Relaxed point defects in KInO2 (Pna21)

Each is one defect in a periodic cell, named by the atoms that it adds and removes. Nearby atoms may have rearranged, and its site needn't be the most stable one. Unless it was free, the lattice is the bulk crystal's, which may come from another functional.

One O vacancy (In16K16O31, charge +2), relaxed in r2SCAN:
63
Lattice="0 0 11.233 -11.2938 0 0 -5.6469 -8.9307 5.6165" pbc="T T T"
O -10.711 -3.034 2.444
O -5.085 -2.87 2.362
O -7.991 -1.464 2.485
O -2.264 -1.419 2.463
In -3.116 -3.317 2.749
In -5.955 -1.072 2.742
In -8.663 -3.365 2.771
In -11.64 -1.406 3.054
O -8.533 -3.719 4.813
O -2.834 -3.656 4.772
O -5.706 -0.744 4.777
O -11.345 -0.658 4.898
O -14.692 -7.41 5.167
O -11.868 -5.962 5.222
O -6.188 -5.959 5.164
O -9.033 -7.439 5.261
K -5.611 -3.333 5.413
K -8.38 -1.128 5.429
In -11.068 -7.81 5.539
In -13.879 -5.554 5.515
In -8.221 -5.597 5.547
K -11.192 -3.438 5.542
K -2.89 -1.102 5.472
O -11.329 -8.138 7.585
O -14.114 -5.229 7.557
O -8.304 -5.24 7.599
O -2.256 -1.524 8.034
K -5.658 -5.612 8.139
O -10.685 -3.026 8.097
O -5.119 -3.002 8.059
O -7.926 -1.499 8.069
K -8.724 -7.791 8.235
K -11.381 -5.567 8.227
K -14.025 -7.759 8.263
In -8.642 -3.381 8.382
In -3.099 -3.369 8.361
In -11.556 -1.243 8.425
In -5.902 -1.142 8.385
O -8.489 -3.723 10.429
O -2.876 -3.712 10.396
O -5.717 -0.755 10.418
O -11.395 -0.757 10.477
O -9.034 -7.436 10.879
O -11.866 -5.975 10.861
O -6.196 -6.015 10.911
O -14.664 -7.441 10.951
K -11.2 -3.391 11.034
K -5.614 -3.351 10.953
K -8.433 -1.106 11.032
K -2.822 -1.121 11.026
In -11.057 -7.817 11.188
In -13.867 -5.558 11.197
In -8.232 -5.594 11.181
In -5.339 -7.77 11.442
O -11.217 -8.212 13.223
O -14.078 -5.178 13.232
O -8.398 -5.224 13.231
O -5.503 -8.142 13.571
K -5.737 -5.36 13.682
K -13.918 -7.785 13.786
K -8.588 -7.835 13.837
K -11.313 -5.608 13.833
In -5.356 -7.714 15.9

One O vacancy (In16K16O31, charge +1, atomic moments summing to 0.6 μB), relaxed in r2SCAN:
63
Lattice="0 0 11.233 -11.2938 0 0 -5.6469 -8.9307 5.6165" pbc="T T T"
O -4.989 -2.865 2.348
O -7.936 -1.512 2.463
O -2.203 -1.406 2.541
O -10.796 -2.959 2.591
In -5.914 -1.105 2.739
In -8.763 -3.348 2.8
In -2.997 -3.285 2.773
In -11.48 -1.039 2.9
O -8.521 -3.731 4.832
O -2.922 -3.704 4.811
O -5.724 -0.741 4.781
O -11.37 -0.703 5.008
O -14.701 -7.445 5.161
O -11.89 -5.981 5.22
O -6.193 -5.988 5.168
O -9.04 -7.45 5.251
K -11.274 -3.387 5.401
K -5.62 -3.342 5.408
K -8.423 -1.132 5.418
K -2.829 -1.105 5.392
In -11.072 -7.821 5.54
In -13.907 -5.588 5.53
In -8.221 -5.61 5.556
O -11.317 -8.156 7.586
O -14.119 -5.259 7.579
O -8.289 -5.256 7.608
O -10.694 -3.034 8.011
O -2.272 -1.532 7.996
O -5.129 -3.024 8.067
O -7.926 -1.508 8.056
K -8.694 -7.812 8.242
K -5.649 -5.679 8.158
K -11.391 -5.566 8.215
K -14.051 -7.812 8.266
In -3.099 -3.378 8.341
In -11.557 -1.243 8.341
In -8.665 -3.388 8.355
In -5.9 -1.153 8.373
O -8.527 -3.726 10.406
O -2.862 -3.709 10.38
O -11.399 -0.807 10.402
O -5.727 -0.762 10.408
O -9.035 -7.427 10.885
O -11.855 -5.966 10.869
O -14.673 -7.424 10.965
O -6.195 -5.988 10.961
K -5.597 -3.347 10.968
K -8.445 -1.125 11.04
K -11.219 -3.358 11.113
K -2.785 -1.135 11.086
In -11.055 -7.817 11.187
In -13.864 -5.551 11.201
In -8.235 -5.58 11.194
In -5.365 -7.786 11.426
O -11.219 -8.214 13.226
O -14.031 -5.162 13.238
O -8.438 -5.204 13.237
O -5.511 -8.121 13.583
K -5.73 -5.33 13.713
K -13.931 -7.782 13.784
K -8.576 -7.841 13.826
K -11.313 -5.591 13.835
In -5.376 -7.759 15.925

One In vacancy (In15K16O32, charge -3), loosely relaxed in r2SCAN:
63
Lattice="0 0 11.233 -11.2938 0 0 -5.6469 -8.9307 5.6165" pbc="T T T"
O -10.76 -2.958 2.376
O -5.134 -2.989 2.432
O -7.945 -1.506 2.436
O -2.282 -1.527 2.438
In -8.745 -3.366 2.745
In -3.109 -3.373 2.732
In -5.921 -1.112 2.709
In -11.565 -1.151 2.92
O -2.939 -3.75 4.773
O -8.579 -3.691 4.774
O -5.722 -0.747 4.763
O -11.429 -0.982 5.002
O -9.231 -7.403 5.198
O -6.24 -5.802 5.226
O -13.625 -7.577 5.284
O -11.59 -5.708 5.346
K -5.635 -3.327 5.379
K -8.448 -1.103 5.399
K -2.791 -1.138 5.446
In -11.327 -7.766 5.528
In -13.666 -5.559 5.548
In -8.223 -5.629 5.513
K -11.1 -3.334 5.551
O -11.236 -8.176 7.614
O -14.01 -5.18 7.59
O -8.476 -5.205 7.593
K -5.687 -5.631 7.859
O -5.103 -2.963 8.047
O -7.918 -1.502 8.014
K -14.253 -7.814 8.068
K -8.494 -7.816 8.104
O -10.767 -2.97 8.091
O -2.312 -1.489 8.059
K -11.276 -5.596 8.202
In -8.752 -3.342 8.379
In -3.085 -3.339 8.403
In -5.914 -1.111 8.418
In -11.546 -1.043 8.377
O -5.608 -8.077 8.556
O -8.543 -3.708 10.421
O -11.285 -0.847 10.36
O -5.664 -0.791 10.436
O -2.895 -3.715 10.454
In -5.442 -7.87 10.843
O -14.646 -7.466 10.818
O -9.036 -7.423 10.787
O -6.161 -5.916 10.825
O -11.862 -5.966 10.868
K -11.295 -3.348 10.983
K -5.614 -3.348 11
K -2.604 -0.95 10.99
In -8.17 -5.592 11.135
K -8.757 -1.078 11.055
In -11.051 -7.816 11.151
In -13.9 -5.617 11.171
O -5.661 -8.195 12.966
O -11.207 -8.2 13.192
O -14.045 -5.25 13.227
O -8.445 -5.227 13.175
K -14.38 -7.863 13.92
K -8.492 -7.806 13.869
K -5.728 -5.712 13.903
K -11.321 -5.601 13.873

One In vacancy (In15K16O32, charge -2, atomic moments summing to 0.8 μB), loosely relaxed in r2SCAN:
63
Lattice="0 0 11.233 -11.2938 0 0 -5.6469 -8.9307 5.6165" pbc="T T T"
O -5.135 -2.993 2.45
O -10.749 -2.945 2.419
O -7.935 -1.5 2.423
O -2.276 -1.534 2.437
In -8.727 -3.358 2.725
In -3.108 -3.377 2.737
In -5.913 -1.112 2.723
In -11.586 -1.167 3.003
O -2.941 -3.769 4.776
O -8.483 -3.71 4.759
O -5.719 -0.763 4.781
O -11.474 -0.97 5.093
O -9.212 -7.464 5.195
O -6.33 -5.923 5.215
O -13.578 -7.558 5.265
O -11.493 -5.706 5.373
K -5.652 -3.39 5.36
K -2.863 -1.151 5.441
K -8.413 -1.089 5.394
In -11.316 -7.789 5.53
In -8.368 -5.643 5.512
In -13.582 -5.542 5.554
K -11.016 -3.326 5.567
O -11.227 -8.179 7.618
O -13.99 -5.184 7.581
O -8.486 -5.188 7.573
K -5.713 -5.635 7.918
O -5.11 -2.975 8.013
O -7.931 -1.5 8.028
K -14.247 -7.811 8.069
K -8.493 -7.825 8.125
O -10.772 -2.94 8.149
O -2.317 -1.488 8.056
K -11.277 -5.598 8.244
In -11.566 -1.028 8.212
In -8.745 -3.338 8.402
In -3.093 -3.347 8.385
In -5.913 -1.119 8.401
O -5.605 -8.096 8.585
O -11.276 -0.752 10.254
O -8.573 -3.708 10.439
O -2.891 -3.711 10.433
O -5.647 -0.808 10.421
In -5.442 -7.845 10.848
O -14.644 -7.458 10.816
O -9.048 -7.427 10.789
O -6.183 -5.903 10.824
O -11.847 -5.945 10.889
K -5.61 -3.35 11.009
K -11.317 -3.299 11
K -8.683 -1.068 11.035
K -2.683 -1 10.982
In -8.195 -5.596 11.147
In -11.064 -7.814 11.152
In -13.892 -5.608 11.165
O -5.643 -8.131 12.98
O -11.229 -8.201 13.191
O -14.05 -5.243 13.217
O -8.454 -5.232 13.19
K -8.523 -7.811 13.848
K -5.736 -5.675 13.842
K -14.339 -7.842 13.898
K -11.332 -5.597 13.854

One interstitial O atom (In16K16O33, charge -2), loosely relaxed in r2SCAN:
65
Lattice="0 0 11.233 -11.2938 0 0 -5.6469 -8.9307 5.6165" pbc="T T T"
O -10.71 -2.894 2.321
O -2.211 -1.5 2.383
O -4.955 -3.056 2.53
O -7.811 -1.585 2.535
In -11.492 -1.027 2.632
In -8.754 -3.372 2.825
In -2.915 -3.395 2.839
In -5.79 -1.218 2.86
O -4.15 -6.15 4.624
O -11.343 -0.647 4.674
O -2.477 -3.67 4.832
O -8.734 -3.699 4.86
O -5.622 -0.896 4.924
O -9.214 -7.643 5.333
O -6.807 -6.043 5.308
K -5.444 -3.705 5.35
K -2.725 -1.12 5.433
O -13.337 -7.738 5.541
In -5.416 -7.531 5.471
In -13.589 -5.663 5.52
O -11.306 -5.733 5.458
K -11.275 -3.123 5.528
K -8.326 -1.129 5.453
In -8.833 -5.639 5.613
In -11.258 -7.919 5.676
O -5.382 -8.102 7.503
O -13.939 -5.223 7.57
O -8.621 -5.225 7.689
O -11.124 -8.266 7.797
O -5.062 -3.011 7.989
K -8.49 -7.838 8.149
K -5.878 -5.55 8.125
O -7.926 -1.502 8.11
O -2.27 -1.483 8.112
K -14.026 -7.838 8.185
K -11.31 -5.605 8.247
O -10.787 -2.911 8.192
In -3.039 -3.384 8.327
In -8.761 -3.337 8.413
In -5.884 -1.173 8.439
In -11.554 -1.04 8.448
O -2.825 -3.764 10.373
O -8.547 -3.739 10.449
O -11.258 -0.575 10.444
O -5.587 -0.949 10.465
O -6.231 -5.963 10.802
O -8.981 -7.493 10.882
O -14.61 -7.435 10.872
O -11.733 -6.026 10.867
K -11.285 -3.325 10.998
K -2.823 -1.163 11.018
In -5.347 -7.769 11.147
K -5.506 -3.444 11.108
K -8.477 -1.206 11.14
In -10.997 -7.906 11.21
In -13.748 -5.61 11.171
In -8.257 -5.614 11.183
O -5.605 -8.165 13.168
O -13.8 -5.184 13.182
O -8.476 -5.23 13.223
O -11.219 -8.23 13.257
K -11.253 -5.597 13.91
K -5.81 -5.601 13.921
K -8.544 -7.803 13.984
K -14.191 -7.741 14.056

One interstitial O atom (In16K16O33, charge -1, atomic moments summing to 0.9 μB), loosely relaxed in r2SCAN:
65
Lattice="0 0 11.233 -11.2938 0 0 -5.6469 -8.9307 5.6165" pbc="T T T"
O -10.725 -2.919 2.369
O -2.237 -1.488 2.397
O -7.841 -1.553 2.494
O -4.989 -3.032 2.552
In -11.518 -1.064 2.692
In -8.739 -3.36 2.809
In -2.945 -3.374 2.806
In -5.822 -1.183 2.837
O -11.362 -0.66 4.721
O -2.515 -3.684 4.807
O -4.15 -6.347 4.858
O -8.668 -3.681 4.852
O -5.64 -0.853 4.896
O -6.743 -6.038 5.14
O -13.342 -7.647 5.334
O -9.132 -7.62 5.342
K -5.53 -3.621 5.372
K -8.34 -1.108 5.444
K -2.759 -1.123 5.441
In -5.623 -7.682 5.519
O -11.254 -5.733 5.476
K -11.245 -3.126 5.503
In -11.204 -7.882 5.619
In -13.521 -5.587 5.559
In -8.783 -5.609 5.586
O -5.472 -8.132 7.54
O -13.87 -5.216 7.592
O -8.518 -5.223 7.645
O -11.19 -8.242 7.713
O -5.051 -3.013 8.002
O -7.9 -1.505 8.101
O -2.267 -1.494 8.107
K -14.08 -7.827 8.157
K -8.528 -7.836 8.188
K -5.807 -5.562 8.167
O -10.751 -2.937 8.159
K -11.256 -5.61 8.3
In -3.031 -3.386 8.355
In -8.724 -3.346 8.401
In -5.865 -1.169 8.428
In -11.547 -1.083 8.416
O -2.856 -3.769 10.399
O -8.53 -3.734 10.44
O -11.291 -0.672 10.44
O -5.605 -0.898 10.466
O -6.215 -5.958 10.832
O -8.992 -7.471 10.877
O -14.627 -7.437 10.854
O -11.758 -6.01 10.92
K -11.262 -3.342 11.011
K -2.847 -1.187 11.022
K -5.552 -3.418 11.117
K -8.469 -1.177 11.096
In -11 -7.885 11.234
In -5.358 -7.774 11.172
In -13.78 -5.614 11.193
In -8.239 -5.604 11.197
O -5.584 -8.179 13.202
O -13.907 -5.213 13.219
O -8.442 -5.218 13.233
O -11.189 -8.222 13.278
K -11.281 -5.59 13.887
K -5.705 -5.61 13.905
K -14.188 -7.787 13.986
K -8.494 -7.79 13.965

One interstitial K atom (In16K17O32, charge +1), loosely relaxed in r2SCAN:
65
Lattice="0 0 11.233 -11.2938 0 0 -5.6469 -8.9307 5.6165" pbc="T T T"
O -5.156 -2.941 2.349
O -7.911 -1.434 2.341
O -10.587 -3.037 2.541
O -2.24 -1.568 2.458
In -8.505 -3.361 2.583
In -3.154 -3.394 2.647
In -5.894 -1.066 2.674
In -11.51 -1.237 2.843
O -7.998 -3.786 4.568
O -3.125 -3.781 4.698
O -5.736 -0.719 4.726
O -11.439 -0.952 4.926
K -3.055 -0.992 5.055
O -9.033 -7.331 5.162
K -10.396 -3.653 5.181
O -11.922 -5.832 5.293
O -14.577 -7.535 5.37
O -5.955 -6.038 5.401
K -8.328 -1.156 5.373
In -14.001 -5.599 5.533
In -7.969 -5.625 5.482
K -5.578 -3.297 5.518
In -11.062 -7.683 5.562
In -5.286 -7.929 5.751
K -12.698 -2.927 6.336
O -8.413 -5.144 7.462
O -11.158 -8.114 7.596
O -14.059 -5.042 7.585
O -5.542 -8.26 7.785
O -10.709 -2.919 8.038
K -8.47 -7.772 8.112
O -7.933 -1.477 8.061
O -5.237 -2.977 8.225
K -14.09 -7.745 8.262
K -11.33 -5.554 8.25
K -5.708 -5.626 8.252
O -2.309 -1.567 8.299
In -8.687 -3.341 8.384
In -5.93 -1.058 8.421
In -11.552 -1.112 8.563
In -3.269 -3.365 8.675
O -8.52 -3.765 10.409
O -5.702 -0.646 10.442
O -11.338 -0.835 10.591
O -9.127 -7.399 10.721
O -3.059 -3.749 10.678
O -11.981 -5.96 10.832
O -14.709 -7.554 10.917
O -6.175 -6.09 10.859
K -5.756 -3.347 11.04
K -8.384 -1.152 10.984
In -11.131 -7.78 11.13
In -8.183 -5.653 11.139
K -11.226 -3.43 11.121
K -2.844 -1.056 11.095
In -5.432 -7.968 11.228
In -13.988 -5.678 11.27
O -11.242 -8.178 13.171
O -8.371 -5.279 13.163
O -5.66 -8.228 13.291
O -14.095 -5.317 13.309
K -8.554 -7.867 13.77
K -11.374 -5.608 13.814
K -14.231 -7.869 13.879
K -5.682 -5.609 13.911

One interstitial In atom (In17K16O32, charge +3), loosely relaxed in r2SCAN:
65
Lattice="0 0 11.233 -11.2938 0 0 -5.6469 -8.9307 5.6165" pbc="T T T"
O -7.785 -1.423 2.33
O -10.506 -2.952 2.379
O -2.15 -1.519 2.451
In -8.448 -3.319 2.615
O -5.025 -2.939 2.594
In -11.414 -1.156 2.735
In -3.013 -3.302 2.819
In -5.802 -1.044 2.797
O -8.077 -3.688 4.642
O -11.304 -0.821 4.793
O -5.708 -0.717 4.847
O -2.634 -3.676 4.944
K -10.555 -3.373 4.941
O -14.657 -7.61 5.131
O -9.118 -7.241 5.091
O -5.933 -6.005 5.224
In -14.207 -5.697 5.28
K -8.337 -1.063 5.338
K -2.783 -0.972 5.285
In -7.98 -5.574 5.423
In -5.403 -7.972 5.472
K -5.521 -3.256 5.52
In -11.08 -7.609 5.689
O -12.055 -5.692 5.659
In -12.666 -3.863 6.791
O -8.304 -5.229 7.449
O -5.507 -8.253 7.514
O -14.275 -5.027 7.485
O -11.055 -8.105 7.687
O -10.81 -3.139 7.664
O -2.143 -2.118 7.784
O -8.12 -1.463 8.084
K -8.347 -7.827 8.172
K -14.056 -7.722 8.204
K -5.73 -5.701 8.178
In -8.645 -3.405 8.239
In -11.512 -1.235 8.246
O -5.448 -2.944 8.331
In -6.119 -1 8.542
K -10.753 -5.769 8.729
In -3.525 -3.401 8.749
O -8.754 -3.821 10.263
O -11.532 -0.852 10.268
O -5.818 -0.559 10.542
O -9.156 -7.357 10.729
O -3.081 -3.702 10.705
O -6.206 -5.986 10.808
O -14.703 -7.409 10.936
K -8.526 -1.226 11.028
In -5.428 -7.848 11.136
O -11.941 -5.929 11.084
In -8.217 -5.601 11.144
K -11.334 -3.35 11.117
K -5.821 -3.267 11.225
K -2.907 -1.001 11.167
In -11.116 -7.801 11.27
In -13.939 -5.589 11.432
O -5.767 -8.273 13.16
O -8.305 -5.233 13.178
O -11.243 -8.172 13.303
O -14.068 -5.265 13.532
K -14.313 -7.888 13.729
K -8.519 -7.862 13.787
K -5.676 -5.601 13.773
K -11.248 -5.58 13.872

One interstitial In atom (In17K16O32, charge +1), relaxed in r2SCAN:
65
Lattice="0 0 11.233 -11.2938 0 0 -5.6469 -8.9307 5.6165" pbc="T T T"
O -7.881 -1.435 2.29
O -10.597 -2.991 2.428
O -5.108 -2.94 2.442
O -2.208 -1.542 2.424
In -8.539 -3.34 2.559
In -3.1 -3.358 2.717
In -5.882 -1.07 2.703
In -11.478 -1.18 2.775
O -8.078 -3.747 4.554
O -5.774 -0.711 4.75
O -3.023 -3.703 4.799
O -11.338 -0.835 4.82
K -2.933 -0.903 4.993
O -8.996 -7.371 5.143
K -10.547 -3.577 5.066
O -11.853 -5.915 5.209
O -6.025 -5.982 5.337
K -8.391 -1.135 5.348
O -14.587 -7.478 5.353
In -8.047 -5.591 5.448
In -11.02 -7.759 5.524
In -13.884 -5.594 5.486
K -5.578 -3.296 5.466
In -5.316 -7.856 5.658
In -12.849 -3.047 6.679
O -8.463 -5.143 7.443
O -11.123 -8.149 7.565
O -13.938 -4.919 7.581
O -5.539 -8.212 7.686
O -7.999 -1.461 8.03
K -8.457 -7.77 8.071
O -10.79 -2.951 8.053
K -14.122 -7.731 8.245
K -5.827 -5.63 8.195
O -5.356 -3.027 8.214
K -11.221 -5.631 8.306
O -2.363 -1.647 8.301
In -8.732 -3.335 8.355
In -5.988 -1.077 8.39
In -11.557 -1.07 8.477
In -3.443 -3.397 8.806
O -8.581 -3.737 10.384
O -5.693 -0.713 10.41
O -11.32 -0.771 10.492
O -9.176 -7.357 10.664
O -6.219 -6.032 10.808
O -3.114 -3.729 10.78
O -14.691 -7.488 10.933
O -11.959 -5.928 10.887
K -8.431 -1.119 10.962
In -11.154 -7.782 11.149
In -8.233 -5.62 11.111
K -11.278 -3.366 11.064
K -5.831 -3.318 11.146
K -2.791 -1.053 11.099
In -5.425 -7.881 11.187
In -13.951 -5.643 11.359
O -8.385 -5.266 13.143
O -11.255 -8.185 13.186
O -5.708 -8.172 13.243
O -14.045 -5.29 13.401
K -8.574 -7.869 13.753
K -11.307 -5.595 13.78
K -14.259 -7.851 13.879
K -5.72 -5.569 13.889

One interstitial In atom (In17K16O32, charge +2, atomic moments summing to 0.7 μB), loosely relaxed in r2SCAN:
65
Lattice="0 0 11.233 -11.2938 0 0 -5.6469 -8.9307 5.6165" pbc="T T T"
O -7.905 -1.451 2.272
O -2.231 -1.487 2.391
O -5.074 -2.94 2.515
In -8.554 -3.342 2.599
O -10.629 -3.008 2.609
In -3.051 -3.326 2.682
In -5.914 -1.077 2.684
In -11.547 -1.226 2.961
O -7.984 -3.797 4.557
O -5.887 -0.698 4.733
O -2.632 -3.56 4.795
K -3.232 -0.857 4.928
O -8.952 -7.393 5.133
O -11.85 -6.019 5.081
K -10.444 -3.9 5.107
O -11.728 -1.063 5.119
K -5.49 -3.311 5.399
K -8.433 -1.196 5.398
In -10.981 -7.809 5.504
O -14.552 -7.442 5.513
O -5.928 -6.017 5.468
In -13.812 -5.557 5.471
In -7.95 -5.646 5.451
In -5.258 -7.905 5.854
In -12.688 -2.724 6.435
O -8.518 -5.141 7.4
O -13.539 -4.561 7.365
O -11.142 -8.156 7.548
O -10.821 -2.815 7.686
O -5.499 -8.258 7.902
K -8.483 -7.749 8.072
O -5.23 -3.014 8.105
O -2.214 -1.604 8.055
O -8.016 -1.456 8.086
K -14.035 -7.756 8.303
K -11.19 -5.609 8.319
K -5.876 -5.607 8.288
In -8.785 -3.326 8.274
In -5.979 -1.105 8.367
In -11.457 -1.015 8.572
In -3.3 -3.331 8.691
O -8.73 -3.747 10.3
O -5.623 -0.771 10.385
O -9.3 -7.305 10.631
O -11.284 -0.799 10.592
O -3.126 -3.739 10.68
O -12.121 -5.94 10.829
O -14.825 -7.554 10.937
O -6.301 -6.088 10.855
K -8.38 -1.129 10.95
In -11.268 -7.761 11.133
In -8.306 -5.601 11.092
K -5.798 -3.356 11.14
K -2.79 -1.055 11.076
K -11.326 -3.396 11.213
In -5.546 -7.961 11.255
In -14.103 -5.677 11.334
O -8.448 -5.241 13.12
O -11.281 -8.204 13.164
O -5.669 -8.13 13.328
O -14.123 -5.276 13.389
K -8.594 -7.85 13.711
K -11.348 -5.62 13.718
K -5.757 -5.563 13.92
K -14.217 -7.823 13.952

O in place of one K atom (In16K15O33, charge +1), loosely relaxed in r2SCAN:
64
Lattice="0 0 11.233 -11.2938 0 0 -5.6469 -8.9307 5.6165" pbc="T T T"
O -2.149 -1.568 2.302
O -5.068 -2.952 2.439
O -10.667 -3.064 2.483
O -7.889 -1.577 2.473
In -3.069 -3.421 2.587
In -8.636 -3.425 2.817
In -5.917 -1.091 2.762
In -11.49 -1.277 2.864
O -2.768 -3.835 4.594
O -5.694 -0.768 4.811
O -8.459 -3.717 4.878
O -11.525 -0.817 4.868
O -14.604 -7.381 5.087
O -8.932 -7.42 5.266
O -11.756 -5.977 5.286
K -5.575 -3.367 5.339
K -8.441 -1.011 5.256
K -2.914 -1.266 5.369
O -6.142 -5.969 5.543
K -11.179 -3.399 5.537
In -10.956 -7.83 5.573
In -5.233 -7.751 5.597
In -13.77 -5.594 5.623
In -8.199 -5.571 5.688
O -10.96 -8.255 7.594
O -13.993 -5.088 7.596
O -8.413 -5.221 7.728
O -5.03 -2.856 7.91
O -16.396 -8.172 7.957
O -7.953 -1.479 7.998
O -2.175 -1.367 8.022
K -8.458 -7.844 8.242
K -11.368 -5.674 8.179
O -10.769 -2.964 8.204
K -5.553 -5.461 8.29
In -3.02 -3.201 8.285
In -5.937 -1.083 8.325
In -8.729 -3.322 8.426
In -11.463 -1.063 8.46
O -15.078 -8.062 8.723
O -15.231 -7.275 9.963
O -2.934 -3.624 10.316
O -5.682 -0.726 10.359
O -8.524 -3.648 10.484
O -11.336 -0.677 10.553
O -11.983 -6.092 10.751
O -8.954 -7.433 10.892
In -13.939 -5.551 10.852
O -6.217 -5.926 10.957
K -11.26 -3.361 11.043
K -5.609 -3.298 11.05
K -2.782 -1.081 10.987
In -5.755 -7.868 11.194
In -10.985 -7.836 11.164
In -8.248 -5.523 11.211
K -8.338 -1.038 11.159
O -14.221 -5.29 12.898
O -5.379 -8.188 13.196
O -11.268 -8.126 13.197
O -8.383 -5.282 13.272
K -14.065 -7.78 13.818
K -8.618 -7.808 13.867
K -11.462 -5.574 13.852
K -5.668 -5.601 13.887

O in place of one K atom (In16K15O33, charge -1), loosely relaxed in r2SCAN:
64
Lattice="0 0 11.233 -11.2938 0 0 -5.6469 -8.9307 5.6165" pbc="T T T"
O -7.886 -1.701 2.377
O -9.007 -0.625 2.433
O -10.798 -3.092 2.513
O -5.087 -2.875 2.463
O -2.101 -1.525 2.47
In -11.292 -1.074 2.731
In -8.835 -3.541 2.821
In -3.034 -3.295 2.782
In -5.859 -1.013 2.756
O -8.542 -3.723 4.849
O -2.923 -3.715 4.825
O -11.344 -0.732 4.806
O -5.755 -0.697 4.792
O -14.73 -7.354 5.019
O -9.022 -7.387 5.165
O -6.172 -5.917 5.244
K -8.465 -1.013 5.2
O -11.876 -5.952 5.28
K -11.311 -3.335 5.419
K -5.627 -3.303 5.412
K -2.717 -1.081 5.356
In -11.026 -7.787 5.529
In -5.375 -7.793 5.568
In -13.909 -5.598 5.618
In -8.172 -5.592 5.639
O -5.885 -8.142 7.522
O -11.018 -8.179 7.566
O -14.078 -5.158 7.627
O -8.368 -5.219 7.67
O -7.959 -1.493 7.984
O -2.26 -1.464 8.007
O -10.777 -2.993 8.075
O -5.12 -2.943 8.066
K -11.473 -5.65 8.237
K -5.507 -5.644 8.214
K -8.423 -7.837 8.259
In -8.746 -3.339 8.377
In -3.086 -3.287 8.36
In -11.53 -1.106 8.355
In -5.952 -1.106 8.369
O -8.543 -3.673 10.431
O -2.886 -3.648 10.405
O -11.328 -0.737 10.389
O -5.761 -0.725 10.411
O -6.179 -5.946 10.812
O -9.043 -7.408 10.869
O -11.84 -5.902 10.929
K -11.256 -3.313 11.05
K -5.604 -3.321 11.037
O -14.65 -7.396 11.05
In -8.196 -5.566 11.122
In -13.887 -5.531 11.141
K -2.699 -1.055 11.104
K -8.453 -1.003 11.052
In -11.067 -7.769 11.193
In -5.376 -7.794 11.171
O -11.222 -8.178 13.229
O -5.637 -8.161 13.212
O -8.272 -5.264 13.185
O -14.107 -5.146 13.19
K -14.193 -7.805 13.731
K -8.5 -7.811 13.795
K -11.504 -5.627 13.853
K -5.595 -5.566 13.852

O in place of one K atom (In16K15O33, charge -3), loosely relaxed in r2SCAN:
64
Lattice="0 0 11.233 -11.2938 0 0 -5.6469 -8.9307 5.6165" pbc="T T T"
O -10.637 -3.054 2.389
O -7.963 -1.571 2.534
O -5.156 -2.862 2.621
In -6.038 -0.83 2.627
O -2.103 -1.689 2.68
In -8.642 -3.441 2.835
In -11.389 -1.196 2.764
In -3.167 -3.424 2.98
O -5.84 -0.608 4.733
O -14.995 -7.218 4.804
O -11.326 -0.711 4.798
O -8.664 -3.724 4.901
O -9.099 -7.428 5.018
O -2.925 -4.004 4.977
O -11.678 -5.881 5.246
K -8.475 -1.018 5.221
K -2.934 -1.134 5.266
O -6.392 -5.929 5.422
K -5.755 -3.297 5.351
In -5.53 -7.784 5.527
K -11.455 -3.319 5.494
In -8.437 -5.626 5.65
In -11.071 -7.865 5.715
In -13.692 -6.015 5.899
O -12.822 -7.869 6.909
O -10.189 -8.612 7.505
O -5.628 -8.275 7.538
O -8.555 -5.251 7.71
O -14.036 -5.226 7.82
O -2.276 -1.488 7.795
O -5.121 -2.932 7.937
O -7.982 -1.52 7.945
K -5.473 -5.632 8.108
K -11.373 -5.872 8.247
O -10.826 -2.976 8.151
In -3.093 -3.289 8.286
In -11.613 -1.091 8.346
In -8.792 -3.34 8.401
In -5.978 -1.129 8.401
K -8.086 -7.765 8.522
O -2.947 -3.57 10.36
O -5.734 -0.815 10.406
O -11.576 -0.717 10.382
O -8.548 -3.64 10.461
O -6.275 -5.995 10.652
O -11.852 -5.86 10.92
O -14.669 -7.352 10.996
O -9.089 -7.373 10.994
In -13.904 -5.467 11.041
K -11.297 -3.274 11.01
In -5.383 -7.763 11.167
In -11.133 -7.75 11.219
In -8.232 -5.526 11.187
K -5.613 -3.347 11.187
K -8.477 -0.843 11.254
K -2.928 -1.061 11.397
O -14.139 -5.12 13.096
O -11.329 -8.175 13.239
O -5.64 -8.153 13.195
O -8.171 -5.242 13.242
K -14.147 -7.776 13.68
K -8.569 -7.843 13.766
K -11.48 -5.56 13.888
K -5.536 -5.649 14.086

O in place of one K atom (In16K15O33, charge +2, atomic moments summing to 0.9 μB), loosely relaxed in r2SCAN:
64
Lattice="0 0 11.233 -11.2938 0 0 -5.6469 -8.9307 5.6165" pbc="T T T"
O -2.166 -1.569 2.306
O -10.645 -3.037 2.457
O -5.081 -2.951 2.467
O -7.848 -1.595 2.455
In -3.066 -3.424 2.575
In -8.639 -3.436 2.823
In -5.884 -1.082 2.779
In -11.503 -1.269 2.857
O -2.782 -3.844 4.585
O -5.688 -0.748 4.814
O -8.465 -3.707 4.879
O -11.529 -0.825 4.861
O -14.602 -7.386 5.096
O -8.964 -7.404 5.283
O -11.773 -5.967 5.29
K -5.588 -3.369 5.345
K -8.455 -0.998 5.266
K -2.909 -1.265 5.379
In -10.988 -7.825 5.54
O -6.156 -5.983 5.534
K -11.187 -3.384 5.548
In -5.232 -7.761 5.601
In -13.792 -5.595 5.63
In -8.199 -5.559 5.692
O -10.957 -8.259 7.571
O -13.995 -5.084 7.605
O -8.401 -5.217 7.729
O -16.382 -8.186 7.947
O -5.025 -2.858 7.91
O -7.935 -1.489 7.981
O -2.171 -1.371 8.022
K -11.364 -5.664 8.19
O -10.757 -2.959 8.207
K -8.45 -7.837 8.256
K -5.549 -5.472 8.296
In -3.017 -3.197 8.3
In -5.926 -1.086 8.33
In -8.723 -3.323 8.431
In -11.461 -1.06 8.459
O -15.066 -8.043 8.69
O -15.243 -7.291 9.941
O -2.939 -3.626 10.323
O -5.691 -0.736 10.369
O -8.512 -3.652 10.482
O -11.344 -0.679 10.551
O -11.998 -6.102 10.759
In -13.956 -5.56 10.836
O -8.947 -7.433 10.907
O -6.208 -5.931 10.962
K -11.266 -3.368 11.032
K -2.778 -1.078 10.985
K -5.609 -3.309 11.057
K -8.366 -1.051 11.142
In -5.761 -7.877 11.187
In -10.977 -7.823 11.193
In -8.235 -5.525 11.214
O -14.245 -5.281 12.884
O -5.366 -8.2 13.183
O -11.254 -8.127 13.224
O -8.368 -5.278 13.275
K -14.062 -7.774 13.814
K -11.47 -5.555 13.843
K -8.591 -7.803 13.873
K -5.659 -5.619 13.879
